Relaxed structures from a DFT study of Cl on Se's site in free-standing monolayer SnSe (puckered)

They can include metastable forms and reference structures, such as a clean host or a free molecule. Learned potentials proposed many of the starting structures, and made any amorphous part.

A slab (ClSe49Sn50, charge +2, net moment 1 μB), relaxed in r2SCAN+rVV10:
100
Lattice="20.8404 0 0 0 22.4615 0 0 0 19" pbc="T T F"
Sn 0.003 0.032 8.01
Sn 4.202 4.535 8.044
Sn 16.644 4.534 8.042
Sn 0.003 4.565 8.039
Sn 0.003 9.023 7.998
Sn 4.17 9.018 8.005
Sn 8.328 9.009 8.032
Sn 12.518 9.009 8.031
Sn 16.675 9.017 8.002
Sn 0.003 13.499 7.988
Sn 4.172 13.507 8.003
Sn 8.349 13.492 8.017
Sn 12.496 13.492 8.016
Sn 16.674 13.507 8.001
Sn 0.003 17.995 8.036
Sn 4.177 17.99 8.037
Sn 16.669 17.99 8.035
Sn 8.343 0.021 8.082
Sn 12.501 0.021 8.081
Sn 4.181 0.082 8.1
Sn 16.664 0.081 8.098
Sn 8.361 4.531 8.057
Sn 12.485 4.53 8.057
Sn 8.336 18.013 8.065
Sn 12.509 18.013 8.064
Se 2.087 11.622 8.229
Se 6.266 11.637 8.243
Se 14.58 11.638 8.24
Se 18.759 11.622 8.227
Se 10.422 2.644 8.332
Se 2.073 2.66 8.282
Se 6.28 2.661 8.305
Se 14.566 2.66 8.304
Se 18.773 2.659 8.279
Se 2.097 7.142 8.255
Se 6.231 7.104 8.28
Se 14.615 7.103 8.279
Se 18.748 7.142 8.253
Se 10.423 7.158 8.268
Se 10.422 11.58 8.271
Se 2.086 16.124 8.255
Se 6.25 16.12 8.28
Se 14.595 16.12 8.279
Se 18.759 16.124 8.254
Se 10.422 16.15 8.286
Se 6.236 20.638 8.325
Se 10.422 20.596 8.309
Se 14.609 20.639 8.323
Se 2.077 20.67 8.326
Se 18.77 20.67 8.323
Cl 0.002 0.457 10.564
Se 4.122 4.847 10.741
Se 16.724 4.846 10.739
Se 8.35 4.932 10.734
Se 12.497 4.931 10.734
Se 0.002 4.962 10.709
Se 0.002 9.375 10.683
Se 4.169 9.4 10.684
Se 8.308 9.357 10.722
Se 12.539 9.357 10.721
Se 16.676 9.4 10.682
Se 0.002 13.862 10.676
Se 4.166 13.856 10.691
Se 8.348 13.861 10.702
Se 12.497 13.861 10.701
Se 16.679 13.856 10.689
Se 0.002 18.353 10.718
Se 4.151 18.372 10.721
Se 8.321 18.368 10.746
Se 12.525 18.368 10.746
Se 16.694 18.372 10.719
Se 8.353 0.383 10.756
Se 12.493 0.384 10.755
Se 4.187 0.5 10.769
Se 16.659 0.499 10.767
Sn 2.072 6.834 10.935
Sn 6.298 6.798 10.947
Sn 14.55 6.795 10.947
Sn 18.773 6.834 10.933
Sn 10.424 11.23 10.939
Sn 2.086 11.275 10.901
Sn 6.24 11.279 10.915
Sn 14.607 11.279 10.913
Sn 18.759 11.275 10.899
Sn 2.083 15.737 10.926
Sn 6.26 15.726 10.95
Sn 14.585 15.726 10.948
Sn 18.762 15.738 10.925
Sn 6.323 2.301 10.995
Sn 10.423 2.256 11.012
Sn 14.523 2.301 10.994
Sn 2.288 2.531 10.955
Sn 18.559 2.529 10.952
Sn 10.424 6.815 10.951
Sn 10.423 15.746 10.953
Sn 2.097 20.211 10.998
Sn 6.258 20.244 10.998
Sn 10.423 20.232 10.993
Sn 14.588 20.244 10.997
Sn 18.748 20.213 10.995

A slab (ClSe49Sn50, charge +1), relaxed in r2SCAN+rVV10:
100
Lattice="20.8404 0 0 0 22.4615 0 0 0 19" pbc="T T F"
Sn -0.001 0.02 7.974
Sn 8.343 0.011 8.05
Sn 4.198 4.527 8.018
Sn 8.356 4.532 8.043
Sn 12.488 4.53 8.042
Sn 16.644 4.531 8.024
Sn 0.002 4.566 8.017
Sn 0.002 9.031 8.043
Sn 4.166 9.026 8.049
Sn 12.499 0.012 8.051
Sn 4.182 0.067 8.066
Sn 16.663 0.063 8.064
Sn 8.329 9.008 8.078
Sn 12.514 9.01 8.077
Sn 16.675 9.028 8.052
Sn 0.001 13.501 8.065
Sn 4.174 13.5 8.073
Sn 8.343 13.49 8.089
Sn 12.497 13.49 8.09
Sn 16.67 13.5 8.073
Sn 0.002 17.974 8.069
Sn 4.172 17.982 8.074
Sn 8.336 17.997 8.083
Sn 12.505 17.995 8.082
Sn 16.669 17.981 8.069
Se 2.065 2.665 8.284
Se 6.275 2.67 8.31
Se 10.421 2.656 8.324
Se 14.569 2.668 8.305
Se 18.774 2.669 8.276
Se 6.226 7.116 8.32
Se 14.615 7.118 8.318
Se 2.095 7.158 8.303
Se 10.423 7.163 8.325
Se 18.747 7.158 8.297
Se 2.085 11.63 8.325
Se 6.267 11.636 8.342
Se 14.575 11.638 8.341
Se 18.757 11.629 8.325
Se 2.088 16.118 8.334
Se 18.754 16.119 8.334
Se 6.234 20.639 8.341
Se 10.421 20.6 8.328
Se 14.607 20.638 8.337
Se 2.07 20.674 8.335
Se 18.772 20.668 8.335
Se 10.42 11.591 8.352
Se 6.245 16.123 8.351
Se 10.42 16.143 8.358
Se 14.596 16.122 8.352
Cl -0.001 0.474 10.529
Se 8.352 0.396 10.72
Se 12.492 0.394 10.722
Se 4.182 0.502 10.733
Se 16.665 0.499 10.73
Se 4.12 4.842 10.712
Se 16.726 4.841 10.72
Se 8.345 4.922 10.72
Se 12.503 4.918 10.719
Se 0.001 4.957 10.686
Se 0.002 9.372 10.72
Se 4.169 9.396 10.721
Se 16.673 9.395 10.725
Se 0 13.873 10.736
Se 4.168 13.865 10.746
Se 16.674 13.866 10.746
Se 0.002 18.368 10.737
Se 4.148 18.393 10.745
Se 16.694 18.393 10.74
Se 8.31 9.349 10.759
Se 12.53 9.354 10.758
Se 8.347 13.873 10.759
Se 12.494 13.872 10.76
Se 8.32 18.385 10.753
Se 12.523 18.384 10.752
Sn 2.285 2.525 10.945
Sn 18.562 2.524 10.936
Sn 6.318 2.297 10.986
Sn 10.421 2.263 10.991
Sn 14.527 2.295 10.98
Sn 2.072 6.816 10.971
Sn 6.293 6.781 10.977
Sn 10.426 6.788 10.997
Sn 14.558 6.775 10.975
Sn 18.775 6.821 10.966
Sn 10.42 11.216 11.016
Sn 2.087 11.259 10.994
Sn 6.24 11.259 11.011
Sn 14.602 11.26 11.01
Sn 18.758 11.258 10.994
Sn 2.083 15.734 11.005
Sn 6.258 15.727 11.018
Sn 10.42 15.748 11.026
Sn 14.584 15.726 11.019
Sn 18.759 15.736 11.006
Sn 2.091 20.226 11.001
Sn 10.422 20.24 11.004
Sn 18.752 20.224 11.001
Sn 6.259 20.257 11.008
Sn 14.582 20.256 11.004

A slab (ClSe49Sn50, net moment 1 μB), relaxed in r2SCAN+rVV10:
100
Lattice="20.8404 0 0 0 22.4615 0 0 0 19" pbc="T T F"
Se 18.649 2.817 7.714
Sn 16.561 4.62 7.708
Sn 12.483 4.482 7.821
Sn 20.831 4.57 7.78
Sn 16.648 9.05 7.82
Sn 12.5 0.016 7.929
Sn 4.145 4.47 7.94
Sn 8.333 4.515 7.898
Sn 4.16 9.033 7.904
Sn 8.305 8.997 7.898
Sn 20.835 9.049 7.861
Sn 12.471 9.072 7.858
Sn 8.313 13.528 7.94
Sn 12.471 13.498 7.918
Sn 16.681 13.546 7.935
Sn 16.689 22.431 7.911
Se 18.747 7.175 8.049
Sn 0.01 13.548 7.965
Sn 4.162 13.55 7.98
Sn 8.33 18.002 8.006
Sn 12.502 18.011 7.979
Sn 16.684 17.99 8.019
Sn 8.305 22.456 7.988
Se 14.566 2.634 8.066
Se 6.196 7.088 8.146
Se 2.09 7.179 8.121
Se 10.401 7.177 8.108
Se 14.555 7.21 8.085
Se 10.385 11.604 8.146
Se 14.587 11.676 8.133
Sn 4.162 18.021 8.064
Sn 0.026 18.082 8.126
Sn 4.104 22.456 8.107
Se 2.016 2.603 8.248
Se 10.405 2.633 8.167
Se 6.257 2.662 8.224
Se 2.085 11.663 8.192
Se 6.236 11.673 8.196
Se 18.766 11.671 8.162
Se 6.268 16.113 8.233
Se 14.588 16.125 8.215
Se 10.425 16.153 8.241
Se 10.41 20.607 8.231
Se 14.594 20.608 8.212
Se 2.074 16.161 8.321
Se 18.783 16.162 8.285
Se 6.224 20.612 8.339
Se 18.798 20.633 8.426
Se 2.068 20.633 8.54
Sn 20.716 0.184 8.671
Sn 18.876 2.234 10.341
Se 16.682 4.869 10.397
Se 16.699 0.513 10.53
Se 12.519 4.924 10.476
Se 20.779 4.948 10.455
Se 12.499 9.399 10.53
Se 16.662 9.397 10.491
Se 20.825 9.379 10.537
Se 8.371 0.421 10.644
Se 12.531 0.429 10.584
Se 4.086 4.855 10.621
Se 8.37 4.956 10.559
Se 8.288 9.339 10.574
Se 4.159 9.391 10.574
Se 8.364 13.843 10.605
Se 12.486 13.826 10.59
Se 16.661 13.859 10.612
Se 20.833 13.859 10.645
Se 12.526 18.4 10.649
Sn 14.624 6.754 10.74
Sn 18.704 6.782 10.719
Se 4.171 13.863 10.658
Se 4.29 18.214 10.729
Se 16.625 18.32 10.689
Se 8.374 18.361 10.684
Se 4.209 0.542 10.754
Sn 10.464 2.283 10.842
Sn 14.624 2.352 10.753
Sn 1.996 6.805 10.781
Sn 6.315 6.81 10.803
Sn 10.475 6.81 10.777
Sn 2.068 11.248 10.848
Sn 10.401 11.246 10.812
Sn 18.739 11.247 10.818
Sn 14.585 11.257 10.799
Se 20.827 18.362 10.821
Sn 6.346 2.327 10.903
Sn 2.306 2.552 10.919
Sn 6.234 11.255 10.856
Sn 10.413 15.698 10.897
Sn 14.57 15.706 10.876
Sn 18.751 15.717 10.935
Sn 6.245 15.754 10.905
Sn 10.443 20.262 10.9
Sn 14.585 20.262 10.883
Sn 2.087 15.715 10.969
Sn 6.283 20.167 10.989
Sn 18.686 20.16 11.085
Sn 2.168 20.133 11.173
Cl 0.319 22.351 11.292

A slab (ClSe49Sn50, net moment 1 μB), relaxed in r2SCAN+rVV10:
100
Lattice="20.8404 0 0 0 22.4615 0 0 0 19" pbc="T T F"
Sn -0.001 17.902 7.613
Sn 0 13.478 7.724
Sn 4.188 13.482 7.73
Sn 16.654 13.48 7.74
Sn 4.176 18.008 7.733
Sn 16.67 18.011 7.749
Se 2.145 20.539 7.718
Sn 8.337 0.047 7.824
Sn 12.512 0.048 7.831
Sn 4.164 0.068 7.793
Sn 16.69 0.085 7.825
Sn 0 9.006 7.808
Sn 4.167 9.004 7.808
Sn 8.343 8.997 7.809
Sn 12.499 9 7.814
Sn 16.674 9.004 7.815
Sn 8.337 13.514 7.78
Sn 12.504 13.503 7.781
Sn 8.34 18.001 7.765
Sn 12.509 18.011 7.775
Se 18.72 20.566 7.78
Sn 4.111 4.483 7.881
Sn 8.33 4.529 7.862
Sn 12.515 4.53 7.867
Sn 16.732 4.482 7.891
Se 2.114 16.094 7.921
Se 18.722 16.092 7.93
Sn -0.001 4.491 7.952
Se 2.092 11.623 8.008
Se 6.277 11.623 8.027
Se 10.422 11.628 8.036
Se 14.567 11.617 8.036
Se 18.748 11.622 8.013
Se 6.275 16.118 7.991
Se 14.579 16.133 8.007
Se 10.428 16.152 8.027
Se 6.237 20.663 8.049
Se 6.232 2.662 8.119
Se 10.423 2.666 8.113
Se 14.611 2.662 8.137
Se 2.084 7.148 8.113
Se 6.25 7.128 8.075
Se 10.42 7.12 8.097
Se 14.591 7.131 8.082
Se 18.757 7.148 8.119
Se 10.424 20.645 8.061
Se 14.614 20.668 8.065
Se 2.029 2.618 8.312
Se 18.813 2.614 8.329
Sn 0.028 22.227 8.376
Se 0.003 18.266 10.274
Se 0.002 13.892 10.377
Se 4.175 13.885 10.388
Se 8.336 13.906 10.444
Se 12.507 13.905 10.445
Se 16.666 13.881 10.4
Se 4.102 18.39 10.397
Se 8.317 18.374 10.432
Se 12.524 18.379 10.443
Se 16.739 18.397 10.417
Sn 1.917 20.303 10.407
Se 4.107 0.39 10.489
Se 8.337 0.393 10.498
Se 12.502 0.392 10.507
Se 16.727 0.398 10.521
Se 8.33 4.902 10.529
Se 12.507 4.906 10.534
Se 4.181 4.969 10.534
Se 16.658 4.974 10.542
Se 0.003 9.429 10.465
Se 4.176 9.431 10.465
Se 8.336 9.406 10.472
Se 12.501 9.404 10.478
Se 16.668 9.429 10.473
Sn 18.897 20.27 10.461
Se 0.004 4.968 10.604
Sn 2.091 15.772 10.604
Sn 18.756 15.764 10.611
Sn 6.298 6.822 10.745
Sn 2.093 11.309 10.684
Sn 6.261 11.298 10.7
Sn 10.418 11.282 10.702
Sn 14.579 11.291 10.709
Sn 18.752 11.307 10.689
Sn 6.235 15.785 10.656
Sn 10.419 15.771 10.696
Sn 14.601 15.774 10.67
Sn 6.195 20.218 10.706
Sn 10.416 20.219 10.719
Sn 14.634 20.231 10.721
Sn 6.243 2.216 10.77
Sn 14.591 2.222 10.79
Sn 10.417 2.265 10.772
Sn 10.418 6.765 10.768
Sn 14.543 6.825 10.751
Sn 2.09 6.855 10.787
Sn 18.753 6.854 10.792
Sn 2.281 2.516 10.983
Sn 18.561 2.521 11.003
Cl 20.832 1.081 11.387

A slab (ClSe49Sn50, net moment 1 μB), relaxed in r2SCAN+rVV10:
100
Lattice="20.8404 0 0 0 22.4615 0 0 0 19" pbc="T T F"
Sn 0.001 0.003 7.984
Sn 0.004 4.545 8.047
Sn 0.002 9.022 8.04
Sn 0.001 13.496 8.045
Sn 8.356 0.037 8.082
Sn 12.49 0.039 8.083
Sn 4.192 0.064 8.086
Sn 16.651 0.066 8.086
Sn 4.213 4.535 8.058
Sn 8.355 4.54 8.087
Sn 12.491 4.542 8.09
Sn 16.634 4.54 8.064
Sn 4.188 9.024 8.058
Sn 8.363 9.019 8.095
Sn 12.484 9.022 8.098
Sn 16.659 9.025 8.063
Sn 4.205 13.498 8.061
Sn 8.359 13.512 8.093
Sn 12.49 13.512 8.095
Sn 16.639 13.498 8.062
Sn 0.001 17.969 8.056
Sn 4.197 17.986 8.065
Sn 8.355 18.018 8.096
Sn 12.493 18.019 8.096
Sn 16.647 17.987 8.064
Se 6.27 2.649 8.328
Se 14.575 2.65 8.325
Se 2.077 2.658 8.294
Se 18.77 2.658 8.288
Se 6.24 7.111 8.327
Se 10.423 7.114 8.338
Se 14.605 7.111 8.325
Se 2.096 7.155 8.294
Se 18.751 7.152 8.293
Se 2.095 11.634 8.296
Se 6.281 11.618 8.324
Se 10.424 11.581 8.348
Se 14.565 11.614 8.326
Se 18.749 11.634 8.297
Se 2.098 16.118 8.297
Se 6.263 16.116 8.334
Se 14.582 16.116 8.337
Se 18.745 16.117 8.298
Se 6.249 20.63 8.333
Se 10.423 20.598 8.34
Se 14.596 20.632 8.334
Se 2.076 20.652 8.311
Se 18.766 20.652 8.307
Se 10.423 2.645 8.35
Se 10.424 16.126 8.351
Cl 0.001 0.399 10.538
Se 4.105 4.838 10.749
Se 0.005 4.929 10.713
Se 0.003 9.372 10.713
Se 4.16 9.392 10.725
Se 16.687 9.392 10.73
Se 0.002 13.869 10.712
Se 4.169 13.854 10.731
Se 16.675 13.854 10.732
Se 0.001 18.339 10.723
Se 4.146 18.377 10.734
Se 16.7 18.381 10.733
Se 8.344 0.394 10.751
Se 12.501 0.396 10.751
Se 4.166 0.454 10.753
Se 16.681 0.457 10.752
Se 16.744 4.837 10.755
Se 8.329 4.91 10.757
Se 12.515 4.912 10.76
Se 8.313 9.349 10.77
Se 12.531 9.349 10.772
Se 8.342 13.874 10.76
Se 12.504 13.874 10.762
Se 8.322 18.381 10.763
Se 12.524 18.383 10.763
Sn 18.587 2.52 10.946
Sn 6.277 2.282 10.999
Sn 10.421 2.258 11.012
Sn 14.567 2.285 10.996
Sn 2.266 2.523 10.952
Sn 2.055 6.843 10.962
Sn 6.266 6.789 10.982
Sn 10.421 6.769 11.01
Sn 14.582 6.787 10.98
Sn 18.797 6.841 10.961
Sn 10.422 11.212 11.01
Sn 2.08 11.287 10.963
Sn 6.229 11.264 10.991
Sn 14.617 11.261 10.993
Sn 18.77 11.286 10.964
Sn 6.244 15.734 10.998
Sn 10.422 15.742 11.016
Sn 14.602 15.732 11.002
Sn 2.082 15.754 10.964
Sn 18.764 15.754 10.965
Sn 2.086 20.232 10.974
Sn 10.422 20.235 11.012
Sn 18.76 20.237 10.972
Sn 6.241 20.258 10.996
Sn 14.604 20.258 10.997

A slab (ClSe49Sn50, charge +1), relaxed in HSE06:
100
Lattice="20.9809 0 0 0 22.5508 0 0 0 19" pbc="T T F"
Sn -0.001 0.021 8.022
Sn 0 4.594 8.034
Sn 4.229 4.564 8.025
Sn 8.416 4.56 8.03
Sn 12.567 4.558 8.031
Sn 16.753 4.562 8.028
Sn 0.001 9.079 8.046
Sn 4.195 9.072 8.044
Sn 16.788 9.071 8.044
Sn 8.398 0.017 8.053
Sn 12.583 0.016 8.052
Sn 4.207 0.082 8.083
Sn 16.773 0.081 8.085
Sn 8.385 9.062 8.059
Sn 12.599 9.061 8.058
Sn 0.001 13.562 8.063
Sn 4.196 13.572 8.077
Sn 8.401 13.554 8.082
Sn 12.582 13.553 8.08
Sn 16.786 13.57 8.076
Sn 0.001 18.07 8.093
Sn 4.203 18.058 8.078
Sn 8.391 18.079 8.088
Sn 12.591 18.077 8.086
Sn 16.779 18.056 8.076
Se 2.088 2.696 8.236
Se 6.32 2.692 8.243
Se 14.662 2.69 8.246
Se 18.895 2.694 8.241
Se 2.109 7.196 8.238
Se 6.27 7.157 8.248
Se 10.491 7.21 8.237
Se 14.713 7.155 8.248
Se 18.875 7.196 8.24
Se 10.49 2.675 8.266
Se 10.49 11.642 8.281
Se 2.097 11.687 8.266
Se 6.303 11.703 8.271
Se 14.679 11.702 8.269
Se 18.886 11.686 8.267
Se 2.098 16.201 8.289
Se 6.29 16.189 8.297
Se 10.49 16.223 8.297
Se 14.692 16.187 8.295
Se 18.886 16.2 8.289
Se 6.272 20.734 8.294
Se 10.489 20.686 8.271
Se 14.708 20.733 8.293
Se 2.089 20.758 8.314
Se 18.891 20.757 8.314
Cl 0 0.462 10.569
Se 8.408 0.407 10.721
Se 12.57 0.406 10.721
Se 4.222 0.528 10.746
Se 16.757 0.524 10.749
Se 4.151 4.875 10.72
Se 16.831 4.875 10.722
Se 0.002 4.992 10.701
Se 8.406 4.963 10.703
Se 12.577 4.961 10.703
Se 0.002 9.414 10.722
Se 4.198 9.446 10.714
Se 8.362 9.398 10.74
Se 12.62 9.399 10.738
Se 16.785 9.445 10.715
Se 0.001 13.937 10.735
Se 16.788 13.927 10.749
Se 4.184 18.466 10.748
Se 16.798 18.463 10.747
Se 4.194 13.928 10.75
Se 8.406 13.933 10.752
Se 12.575 13.932 10.75
Se 0.001 18.453 10.764
Se 8.375 18.467 10.757
Se 12.606 18.466 10.755
Sn 6.367 2.328 10.919
Sn 10.49 2.278 10.932
Sn 14.613 2.326 10.921
Sn 2.32 2.563 10.896
Sn 18.661 2.558 10.9
Sn 6.351 6.831 10.904
Sn 10.492 6.846 10.91
Sn 14.634 6.829 10.904
Sn 2.082 6.861 10.906
Sn 18.899 6.858 10.908
Sn 2.1 11.312 10.933
Sn 6.279 11.319 10.939
Sn 10.491 11.268 10.942
Sn 14.704 11.318 10.937
Sn 18.883 11.311 10.933
Sn 10.492 20.331 10.945
Sn 2.095 15.804 10.957
Sn 6.302 15.794 10.963
Sn 10.491 15.818 10.962
Sn 14.68 15.793 10.961
Sn 18.886 15.804 10.957
Sn 2.118 20.303 10.978
Sn 6.304 20.343 10.958
Sn 14.679 20.341 10.957
Sn 18.863 20.301 10.978

A slab (ClSe49Sn50, net moment 1 μB), relaxed in HSE06:
100
Lattice="20.9809 0 0 0 22.5508 0 0 0 19" pbc="T T F"
Sn -0.001 0.003 8.023
Sn 8.411 0.049 8.11
Sn 4.223 0.078 8.118
Sn 12.572 0.051 8.111
Sn 16.758 0.081 8.118
Sn 0.001 4.576 8.08
Sn 4.244 4.569 8.086
Sn 8.412 4.573 8.114
Sn 12.57 4.576 8.115
Sn 16.738 4.572 8.088
Sn -0.001 9.072 8.071
Sn 4.211 9.072 8.089
Sn 8.417 9.077 8.122
Sn 12.563 9.079 8.125
Sn 16.769 9.074 8.091
Sn -0.001 13.56 8.077
Sn 4.23 13.566 8.092
Sn 8.41 13.58 8.124
Sn 12.574 13.582 8.126
Sn 16.75 13.568 8.094
Sn -0.001 18.053 8.093
Sn 4.224 18.065 8.092
Sn 8.41 18.103 8.125
Sn 12.573 18.105 8.126
Sn 16.756 18.067 8.093
Se 2.1 2.688 8.26
Se 6.313 2.67 8.288
Se 10.491 2.666 8.311
Se 14.667 2.671 8.287
Se 18.882 2.689 8.256
Se 2.105 7.194 8.256
Se 6.286 7.157 8.284
Se 10.49 7.161 8.294
Se 14.694 7.158 8.284
Se 18.875 7.192 8.255
Se 10.493 11.639 8.311
Se 2.108 11.692 8.261
Se 6.32 11.675 8.284
Se 14.662 11.674 8.287
Se 18.871 11.692 8.261
Se 2.108 16.192 8.266
Se 6.306 16.188 8.297
Se 10.492 16.199 8.313
Se 14.676 16.188 8.3
Se 18.87 16.192 8.266
Se 2.092 20.741 8.289
Se 6.291 20.721 8.297
Se 10.492 20.686 8.3
Se 14.692 20.722 8.298
Se 18.888 20.741 8.286
Cl 0 0.388 10.577
Se 0.001 4.957 10.744
Se -0.001 9.417 10.744
Se 0 13.932 10.744
Se 8.4 0.405 10.777
Se 12.583 0.407 10.778
Se 4.203 0.471 10.782
Se 16.781 0.477 10.781
Se 4.133 4.868 10.775
Se 8.386 4.949 10.782
Se 16.851 4.867 10.778
Se 12.594 4.95 10.784
Se 4.185 9.439 10.754
Se 8.366 9.399 10.797
Se 12.615 9.399 10.8
Se 16.797 9.44 10.757
Se 4.197 13.917 10.761
Se 8.396 13.939 10.79
Se 12.586 13.94 10.792
Se 16.785 13.919 10.763
Se -0.001 18.419 10.76
Se 4.175 18.455 10.761
Se 8.377 18.464 10.791
Se 12.605 18.467 10.792
Se 16.805 18.457 10.761
Sn 2.296 2.554 10.917
Sn 18.693 2.555 10.913
Sn 6.314 6.836 10.937
Sn 14.667 6.834 10.936
Sn 2.065 6.88 10.922
Sn 18.921 6.881 10.922
Sn 2.09 11.344 10.926
Sn 18.893 11.345 10.926
Sn 2.094 15.826 10.932
Sn 18.89 15.827 10.932
Sn 6.322 2.31 10.959
Sn 10.49 2.278 10.971
Sn 14.66 2.312 10.957
Sn 10.488 6.819 10.965
Sn 6.264 11.323 10.95
Sn 10.489 11.27 10.971
Sn 14.716 11.322 10.952
Sn 6.284 15.807 10.961
Sn 10.49 15.818 10.977
Sn 14.697 15.807 10.964
Sn 2.107 20.315 10.953
Sn 6.284 20.35 10.958
Sn 10.489 20.33 10.971
Sn 18.876 20.315 10.951
Sn 14.696 20.351 10.959

A slab (ClSe49Sn50, net moment 1 μB), relaxed in HSE06:
100
Lattice="20.9809 0 0 0 22.5508 0 0 0 19" pbc="T T F"
Sn -0.001 17.983 7.612
Sn 0 13.534 7.721
Sn 4.215 13.539 7.729
Sn 16.767 13.537 7.735
Sn 4.203 18.077 7.731
Sn 16.781 18.08 7.738
Se 2.149 20.622 7.69
Se 18.849 20.643 7.732
Sn 8.391 0.048 7.824
Sn 12.595 0.049 7.829
Sn 4.189 0.066 7.794
Sn 16.801 0.078 7.813
Sn 0 9.046 7.805
Sn 4.198 9.042 7.804
Sn 8.399 9.034 7.804
Sn 12.581 9.036 7.807
Sn 16.783 9.042 7.807
Sn 8.394 13.565 7.772
Sn 12.587 13.558 7.772
Sn 8.395 18.075 7.765
Sn 12.591 18.083 7.771
Sn -0.001 4.519 7.941
Sn 4.142 4.508 7.884
Sn 8.384 4.544 7.858
Sn 12.598 4.545 7.86
Sn 16.84 4.507 7.889
Se 2.106 11.669 7.938
Se 18.874 11.669 7.94
Se 2.125 16.162 7.859
Se 6.317 16.185 7.925
Se 14.673 16.195 7.936
Se 18.853 16.16 7.863
Se 10.492 2.673 8.045
Se 10.49 7.148 8.023
Se 2.1 7.179 8.041
Se 6.293 7.156 8.011
Se 14.687 7.158 8.013
Se 18.881 7.179 8.043
Se 6.317 11.671 7.956
Se 10.492 11.673 7.965
Se 14.666 11.667 7.961
Se 10.496 16.217 7.958
Se 6.276 20.744 7.988
Se 10.493 20.729 7.994
Se 14.712 20.748 7.997
Se 6.271 2.668 8.053
Se 14.71 2.67 8.063
Se 2.042 2.634 8.245
Se 18.938 2.631 8.255
Sn 0.021 22.306 8.295
Se 0.001 18.347 10.274
Se 0.001 13.946 10.375
Se 4.202 13.942 10.388
Se 16.78 13.939 10.394
Se 8.392 13.959 10.435
Se 12.591 13.957 10.435
Se 8.375 18.445 10.432
Se 12.607 18.449 10.439
Se 4.135 18.458 10.394
Se 16.846 18.463 10.406
Sn 19.015 20.343 10.411
Sn 1.947 20.366 10.375
Se 4.138 0.395 10.485
Se 8.392 0.393 10.497
Se 12.588 0.393 10.502
Se 16.838 0.401 10.505
Se 8.389 4.923 10.522
Se 12.589 4.927 10.524
Se 4.209 4.987 10.537
Se 16.77 4.993 10.541
Se 8.393 9.445 10.465
Se 12.585 9.443 10.469
Se 0.001 9.468 10.462
Se 4.205 9.469 10.46
Se 16.778 9.468 10.464
Sn 2.103 15.832 10.538
Sn 18.881 15.827 10.541
Se 0.002 4.998 10.59
Sn 6.304 11.342 10.628
Sn 10.488 11.329 10.63
Sn 14.675 11.338 10.633
Sn 2.107 11.353 10.613
Sn 18.876 11.352 10.615
Sn 6.279 15.847 10.589
Sn 10.489 15.829 10.625
Sn 14.698 15.838 10.598
Sn 6.243 20.299 10.644
Sn 6.284 2.228 10.705
Sn 14.692 2.233 10.716
Sn 10.488 2.275 10.703
Sn 6.339 6.847 10.679
Sn 10.489 6.795 10.694
Sn 2.105 6.885 10.714
Sn 14.639 6.851 10.681
Sn 18.877 6.885 10.716
Sn 10.488 20.302 10.651
Sn 14.731 20.309 10.652
Sn 2.283 2.52 10.916
Sn 18.697 2.525 10.927
Cl 20.977 1.101 11.388

A slab (ClSe49Sn50, charge -1), relaxed in r2SCAN+rVV10:
100
Lattice="20.8404 0 0 0 22.4615 0 0 0 19" pbc="T T F"
Sn 0.005 4.556 7.353
Sn 4.212 4.535 7.52
Sn 16.634 4.536 7.517
Sn 4.195 9.041 7.535
Sn 16.649 9.037 7.53
Sn 0.002 9.053 7.519
Se 2.117 2.709 7.576
Se 18.731 2.711 7.571
Sn 8.326 4.465 7.598
Sn 12.515 4.465 7.594
Sn 8.358 9.02 7.558
Sn 12.485 9.018 7.557
Sn 8.342 13.535 7.586
Sn 12.504 13.535 7.585
Sn 0.003 13.575 7.627
Sn 4.168 13.561 7.613
Sn 16.677 13.558 7.607
Sn 8.299 0.023 7.696
Sn 12.539 0.025 7.691
Se 2.096 7.183 7.726
Se 18.75 7.18 7.725
Sn 4.153 18.02 7.709
Sn 12.508 18.05 7.677
Sn 16.694 18.024 7.706
Sn 8.334 18.05 7.68
Sn 4.074 22.42 7.721
Sn 16.764 22.416 7.707
Sn 0 0.246 7.78
Se 10.421 7.132 7.809
Se 6.267 7.164 7.802
Se 14.577 7.161 7.799
Se 10.424 11.65 7.792
Se 2.087 11.685 7.82
Se 6.247 11.676 7.814
Se 14.597 11.675 7.809
Se 18.758 11.683 7.819
Sn 0.003 18.144 7.821
Se 6.232 2.615 7.865
Se 10.421 2.614 7.878
Se 14.612 2.614 7.855
Se 6.256 16.157 7.862
Se 10.421 16.181 7.888
Se 14.59 16.161 7.858
Se 10.42 20.64 7.936
Se 2.056 16.177 7.965
Se 18.79 16.181 7.961
Se 6.217 20.615 7.972
Se 14.624 20.613 7.959
Se 1.947 20.734 8.308
Se 18.892 20.727 8.291
Se 0.003 4.906 10.035
Sn 19.222 2.025 10.144
Sn 1.624 2.021 10.151
Se 4.141 4.888 10.183
Se 8.329 4.908 10.244
Se 12.517 4.905 10.241
Se 16.703 4.883 10.181
Se 0.002 9.405 10.185
Se 4.168 9.397 10.199
Se 8.344 9.405 10.213
Se 12.501 9.404 10.211
Se 16.676 9.395 10.194
Se 8.345 13.872 10.243
Se 12.501 13.873 10.242
Se 8.304 0.438 10.344
Se 12.541 0.437 10.34
Se 4.046 0.475 10.344
Se 16.802 0.472 10.327
Se 0.002 13.872 10.301
Se 4.182 13.883 10.28
Se 16.662 13.882 10.273
Se 12.506 18.399 10.35
Sn 2.07 6.755 10.381
Sn 18.775 6.751 10.381
Se 4.234 18.259 10.361
Se 16.61 18.264 10.359
Se 8.34 18.396 10.352
Sn 6.145 2.301 10.543
Sn 14.704 2.299 10.532
Sn 6.215 6.754 10.467
Sn 10.423 6.766 10.475
Sn 14.63 6.75 10.463
Sn 2.084 11.264 10.474
Sn 6.259 11.263 10.474
Sn 10.422 11.289 10.462
Sn 14.586 11.261 10.47
Sn 18.757 11.262 10.472
Sn 10.422 15.719 10.538
Sn 6.233 15.789 10.534
Sn 14.61 15.787 10.529
Se 0 18.336 10.517
Sn 10.422 2.27 10.553
Sn 2.093 15.74 10.61
Sn 18.75 15.739 10.606
Sn 6.21 20.204 10.625
Sn 14.632 20.214 10.615
Sn 10.422 20.276 10.595
Sn 18.766 20.202 10.947
Sn 2.068 20.204 10.963
Cl 0.006 21.988 11.647
